Relaxed structures: I41/amd ZrSiO4(100) on P63/mmc InGaO3(0001)

1 cell of ZrSiO4(100) on 4 of InGaO3(0001), with [001] along [01-10]; the film is strained by +0.6% and −4.0% in the plane and +1.6% along its normal. The learned potential PET-MAD placed the film on the substrate, for up to three pairs of terminations. DFT then relaxed up to 6 Å on each side of the interface, with the rest of the substrate held and the rest of the film rigid, and the same atoms of each slab alone.

The strained slab of I41/amd ZrSiO4(100) alone (48 O, 12 Si and 12 Zr atoms), relaxed in r2SCAN+rVV10:
72
Lattice="-4.9823 -2.8765 0 3.3215 -5.753 0 0 0 33.6" pbc="T T F"
O -0.677 -4.724 7.223
O -3.222 -2.357 7.223
O -2.061 -6.902 8.297
O 1.483 -5.932 8.297
Si -1.699 -5.314 8.306
O -3.256 -4.833 8.296
O -0.643 -2.249 8.295
Si -2.2 -1.768 8.305
Zr 0.721 -3.916 8.479
Zr -4.62 -3.165 8.479
O -0.898 -4.85 9.665
O -3.001 -2.231 9.665
O 1.083 -3.706 10.543
O -0.001 -0.497 10.543
O -1.485 -6.61 11.771
O 0.906 -6.223 11.771
Si -2.995 -6.061 11.775
Zr -0.513 -4.628 11.766
O -2.717 -4.479 11.774
O -1.183 -2.601 11.775
Zr -3.387 -2.452 11.767
Si -0.905 -1.018 11.774
O 1.104 -3.7 13.008
O -0.022 -0.502 13.007
O -0.851 -4.821 13.883
O -3.052 -2.258 13.885
O -2.019 -6.918 15.127
O 1.439 -5.913 15.123
Si -1.737 -5.335 15.122
O -3.249 -4.789 15.122
Zr 0.748 -3.897 15.124
Zr -4.651 -3.181 15.123
O -0.652 -2.291 15.12
Si -2.163 -1.744 15.123
O -0.852 -4.817 16.361
O -3.048 -2.261 16.363
O 1.1 -3.697 17.24
O -0.02 -0.506 17.237
O -1.482 -6.606 18.474
O 0.903 -6.227 18.476
Si -2.994 -6.059 18.478
Zr -0.499 -4.619 18.477
O -2.713 -4.475 18.477
O -1.189 -2.603 18.481
Zr -3.404 -2.459 18.478
Si -0.907 -1.02 18.477
O 1.104 -3.7 19.717
O -0.022 -0.502 19.716
O -0.851 -4.821 20.591
O -3.052 -2.258 20.594
O -2.014 -6.916 21.828
O 1.434 -5.917 21.827
Si -1.736 -5.333 21.824
O -3.246 -4.784 21.825
Zr 0.763 -3.889 21.835
Zr -4.665 -3.188 21.834
O -0.655 -2.296 21.825
Si -2.165 -1.747 21.826
O -0.836 -4.811 23.057
O -3.066 -2.267 23.059
O 1.148 -3.67 23.934
O -0.064 -0.537 23.934
Zr -0.465 -4.603 25.118
Zr -3.435 -2.482 25.12
O -1.475 -6.569 25.308
O 0.898 -6.268 25.305
Si -3.032 -6.085 25.298
O -2.673 -4.494 25.308
O -1.227 -2.59 25.309
Si -0.868 -1.001 25.296
O 0.932 -3.796 26.383
O 0.149 -0.412 26.383
